Relaxed structures: Pnma MoO3(100) on Fd-3m C(100)

4 cells of MoO3(100) on 9 of C(100), with [010] along [011]; the film is strained by +2.4% and −3.2% in the plane and −0.1% along its normal. The learned potential PET-MAD placed the film on the substrate, for up to three pairs of terminations. DFT then relaxed up to 6 Å on each side of the interface, with the rest of the substrate held and the rest of the film rigid, and the same atoms of each slab alone.

The interface (144 C, 18 H, 24 Mo and 72 O atoms), relaxed in r2SCAN+rVV10:
258
Lattice="7.5494 0 0 0 7.5494 0 0 0 50.4" pbc="T T F"
H 2.271 1.26 7.544
H 4.787 1.26 7.544
H 7.304 1.26 7.544
H 2.271 3.776 7.544
H 4.787 3.776 7.544
H 7.304 3.776 7.544
H 2.271 6.293 7.544
H 4.787 6.293 7.544
H 7.304 6.293 7.544
H 1.154 1.255 8.309
H 3.671 1.255 8.309
H 6.187 1.255 8.309
H 1.154 3.772 8.309
H 3.671 3.772 8.309
H 6.187 3.772 8.309
H 1.154 6.288 8.309
H 3.671 6.288 8.309
H 6.187 6.288 8.309
C 0.148 1.259 8.561
C 2.665 1.259 8.561
C 5.181 1.259 8.561
C 0.148 3.775 8.561
C 2.665 3.775 8.561
C 5.181 3.775 8.561
C 0.148 6.292 8.561
C 2.665 6.292 8.561
C 5.181 6.292 8.561
C 2.511 0.001 9.396
C 5.028 0.001 9.396
C 7.544 0.001 9.396
C 2.511 2.517 9.396
C 5.028 2.517 9.396
C 7.544 2.517 9.396
C 2.511 5.034 9.396
C 5.028 5.034 9.396
C 7.544 5.034 9.396
C 1.256 0 10.295
C 3.773 0 10.295
C 6.289 0 10.295
C 1.256 2.517 10.295
C 3.773 2.517 10.295
C 6.289 2.517 10.295
C 1.256 5.033 10.295
C 3.773 5.033 10.295
C 6.289 5.033 10.295
C 1.259 1.258 11.178
C 3.775 1.258 11.178
C 6.292 1.258 11.178
C 1.259 3.775 11.178
C 3.775 3.775 11.178
C 6.292 3.775 11.178
C 1.259 6.291 11.178
C 3.775 6.291 11.178
C 6.292 6.291 11.178
C 0 1.258 12.066
C 2.516 1.258 12.066
C 5.033 1.258 12.066
C 0 3.774 12.066
C 2.516 3.774 12.066
C 5.033 3.774 12.066
C 0 6.291 12.066
C 2.516 6.291 12.066
C 5.033 6.291 12.066
C 0 0 12.952
C 2.517 0 12.952
C 5.033 0 12.952
C 0 2.517 12.952
C 2.517 2.517 12.952
C 5.033 2.517 12.952
C 0 5.033 12.952
C 2.517 5.033 12.952
C 5.033 5.033 12.952
C 1.258 0 13.842
C 3.775 0 13.842
C 6.291 0 13.842
C 1.258 2.517 13.842
C 3.775 2.517 13.842
C 6.291 2.517 13.842
C 1.258 5.033 13.842
C 3.775 5.033 13.842
C 6.291 5.033 13.842
C 1.258 1.258 14.731
C 3.775 1.258 14.731
C 6.291 1.258 14.731
C 1.258 3.775 14.731
C 3.775 3.775 14.731
C 6.291 3.775 14.731
C 1.258 6.291 14.731
C 3.775 6.291 14.731
C 6.291 6.291 14.731
C 0 1.258 15.621
C 2.517 1.258 15.621
C 5.033 1.258 15.621
C 0 3.775 15.621
C 2.517 3.775 15.621
C 5.033 3.775 15.621
C 0 6.291 15.621
C 2.517 6.291 15.621
C 5.033 6.291 15.621
C 0 0 16.511
C 2.517 0 16.511
C 5.033 0 16.511
C 0 2.517 16.511
C 2.517 2.517 16.511
C 5.033 2.517 16.511
C 0 5.033 16.511
C 2.517 5.033 16.511
C 5.033 5.033 16.511
C 1.258 0 17.4
C 3.775 0 17.4
C 6.291 0 17.4
C 1.258 2.517 17.4
C 3.775 2.517 17.4
C 6.291 2.517 17.4
C 1.258 5.033 17.4
C 3.775 5.033 17.4
C 6.291 5.033 17.4
C 1.264 1.255 18.298
C 3.771 1.27 18.3
C 6.291 1.262 18.269
C 1.266 3.787 18.298
C 3.769 3.763 18.306
C 6.29 3.775 18.272
C 1.267 6.283 18.295
C 3.771 6.292 18.306
C 6.288 6.288 18.268
C 7.544 1.256 19.144
C 7.548 3.804 19.144
C 7.547 6.278 19.14
C 2.517 1.265 19.238
C 5.038 1.276 19.156
C 5.032 3.748 19.163
C 2.513 3.772 19.249
C 2.514 6.28 19.246
C 5.04 6.288 19.158
C 5.056 0.064 20.013
C 7.547 2.56 19.971
C 5.046 4.976 20.004
C 7.53 7.485 20.008
C 2.517 0 20.139
C 5.056 2.492 20.083
C 7.529 5.075 20.055
C 2.496 2.527 20.182
C 2.525 5.015 20.193
C 6.355 2.528 20.921
C 6.268 5.022 20.927
C 1.186 0 20.984
C 6.293 0.001 20.956
C 1.135 2.544 21.006
C 3.843 7.537 20.985
C 3.807 2.519 21.067
C 1.172 5.046 21.057
C 3.873 4.984 21.053
C 6.827 1.261 21.634
C 5.779 6.289 21.641
C 0.655 1.262 21.653
C 6.478 3.778 21.745
C 4.391 6.28 21.656
C 3.903 1.21 21.827
C 1.164 6.34 21.841
C 0.809 3.788 21.899
C 4.007 3.752 21.925
O 5.261 3.719 22.665
O 4.202 1.142 23.003
O 1.356 3.727 23.096
O 1.105 6.471 23.069
O 1 1.539 24.749
O 4.73 5.553 24.707
Mo 4.943 3.808 24.904
Mo 4.804 0.06 25.016
Mo 1.167 3.268 24.96
O 6.812 3.669 24.951
Mo 1.041 7.008 25.012
O 6.682 7.236 24.981
O 5.039 1.805 25.117
O 3.011 3.436 25.089
O 2.952 7.419 25.113
O 1.184 5.324 25.295
O 4.898 3.732 26.934
O 1.1 3.386 27.01
O 4.861 7.263 26.972
O 1.066 7.427 27.008
O 3.09 1.679 27.375
O 6.656 1.681 27.356
O 2.911 5.452 27.366
O 6.84 5.454 27.366
Mo 3.001 3.568 27.661
Mo 6.759 3.566 27.666
Mo 2.961 7.346 27.667
Mo 6.741 7.343 27.67
O 2.963 3.571 29.322
O 6.737 3.571 29.322
O 2.963 7.345 29.322
O 6.737 7.345 29.322
O 1.075 1.683 29.911
O 4.85 1.683 29.911
O 1.075 5.457 29.911
O 4.85 5.457 29.911
Mo 1.075 1.777 31.581
Mo 4.85 1.777 31.581
Mo 1.075 5.551 31.581
Mo 4.85 5.551 31.581
O 1.18 3.521 31.859
O 4.955 3.521 31.859
O 1.18 7.296 31.859
O 4.955 7.296 31.859
O 3.023 1.579 32.072
O 6.798 1.579 32.072
O 3.023 5.354 32.072
O 6.798 5.354 32.072
O 1.109 1.576 33.967
O 4.883 1.576 33.967
O 1.109 5.351 33.967
O 4.883 5.351 33.967
O 2.961 3.404 34.182
O 6.736 3.404 34.182
O 2.961 7.178 34.182
O 6.736 7.178 34.182
Mo 3.038 1.373 34.459
Mo 6.813 1.373 34.459
Mo 3.038 5.148 34.459
Mo 6.813 5.148 34.459
O 3.035 1.468 36.129
O 6.809 1.468 36.129
O 3.035 5.242 36.129
O 6.809 5.242 36.129
O 1.152 3.342 36.711
O 4.927 3.342 36.711
O 1.152 7.117 36.711
O 4.927 7.117 36.711
Mo 1.152 3.249 38.377
Mo 4.926 3.249 38.377
Mo 1.152 7.024 38.377
Mo 4.926 7.024 38.377
O 1.141 1.503 38.665
O 4.916 1.503 38.665
O 1.141 5.277 38.665
O 4.916 5.277 38.665
O 3.031 3.439 38.855
O 6.806 3.439 38.855
O 3.031 7.214 38.855
O 6.806 7.214 38.855
O 1.148 3.426 40.775
O 4.923 3.426 40.775
O 1.148 7.201 40.775
O 4.923 7.201 40.775
O 3.049 1.596 40.989
O 6.824 1.596 40.989
O 3.049 5.37 40.989
O 6.824 5.37 40.989
Mo 3.005 3.616 41.272
Mo 6.78 3.616 41.272
Mo 3.005 7.391 41.272
Mo 6.78 7.391 41.272
O 3.009 3.522 42.933
O 6.783 3.522 42.933
O 3.009 7.297 42.933
O 6.783 7.297 42.933

The strained slab of Pnma MoO3(100) alone (24 Mo and 72 O atoms), relaxed in r2SCAN+rVV10:
96
Lattice="7.5494 0 0 0 7.5494 0 0 0 33.6" pbc="T T F"
O 0.846 3.462 6.949
O 4.621 3.46 6.949
O 1.05 7.239 6.952
O 4.824 7.238 6.952
Mo 0.843 3.366 8.611
Mo 4.617 3.365 8.611
Mo 1.057 7.141 8.614
Mo 4.832 7.14 8.614
O 0.95 1.616 8.893
O 4.723 1.615 8.892
O 0.962 5.389 8.885
O 4.738 5.388 8.886
O 2.804 3.56 9.105
O 6.579 3.562 9.105
O 2.878 7.338 9.105
O 6.653 7.336 9.106
O 0.934 3.562 11.016
O 4.709 3.563 11.015
O 0.966 7.338 11.013
O 4.741 7.338 11.013
O 2.855 1.736 11.219
O 6.63 1.735 11.219
O 2.852 5.509 11.219
O 6.626 5.508 11.218
Mo 2.765 3.765 11.502
Mo 6.539 3.765 11.502
Mo 2.82 7.54 11.502
Mo 6.595 7.54 11.502
O 2.798 3.668 13.167
O 6.573 3.668 13.167
O 2.798 7.443 13.167
O 6.573 7.443 13.167
O 0.91 1.78 13.756
O 4.685 1.78 13.756
O 0.91 5.555 13.756
O 4.685 5.555 13.756
Mo 0.911 1.874 15.427
Mo 4.685 1.874 15.427
Mo 0.911 5.649 15.427
Mo 4.685 5.649 15.427
O 1.016 3.618 15.704
O 4.79 3.618 15.704
O 1.016 7.393 15.704
O 4.79 7.393 15.704
O 2.859 1.676 15.917
O 6.634 1.676 15.917
O 2.859 5.451 15.917
O 6.634 5.451 15.917
O 0.944 1.674 17.812
O 4.719 1.674 17.812
O 0.944 5.448 17.812
O 4.719 5.448 17.812
O 2.797 3.501 18.027
O 6.571 3.501 18.027
O 2.797 7.276 18.027
O 6.571 7.276 18.027
Mo 2.874 1.471 18.305
Mo 6.648 1.471 18.305
Mo 2.874 5.245 18.305
Mo 6.648 5.245 18.305
O 2.87 1.565 19.975
O 6.645 1.565 19.975
O 2.87 5.34 19.975
O 6.645 5.34 19.975
O 0.987 3.44 20.556
O 4.762 3.44 20.556
O 0.987 7.214 20.556
O 4.762 7.214 20.556
Mo 0.987 3.347 22.223
Mo 4.762 3.347 22.223
Mo 0.987 7.121 22.223
Mo 4.762 7.121 22.223
O 0.977 1.6 22.511
O 4.751 1.6 22.511
O 0.977 5.375 22.511
O 4.751 5.375 22.511
O 2.867 3.537 22.701
O 6.642 3.537 22.701
O 2.867 7.311 22.701
O 6.642 7.311 22.701
O 0.984 3.524 24.621
O 4.758 3.524 24.621
O 0.984 7.298 24.621
O 4.758 7.298 24.621
O 2.885 1.693 24.834
O 6.659 1.693 24.834
O 2.885 5.468 24.834
O 6.659 5.468 24.834
Mo 2.841 3.714 25.118
Mo 6.615 3.714 25.118
Mo 2.841 7.488 25.118
Mo 6.615 7.488 25.118
O 2.844 3.62 26.779
O 6.619 3.62 26.779
O 2.844 7.394 26.779
O 6.619 7.394 26.779
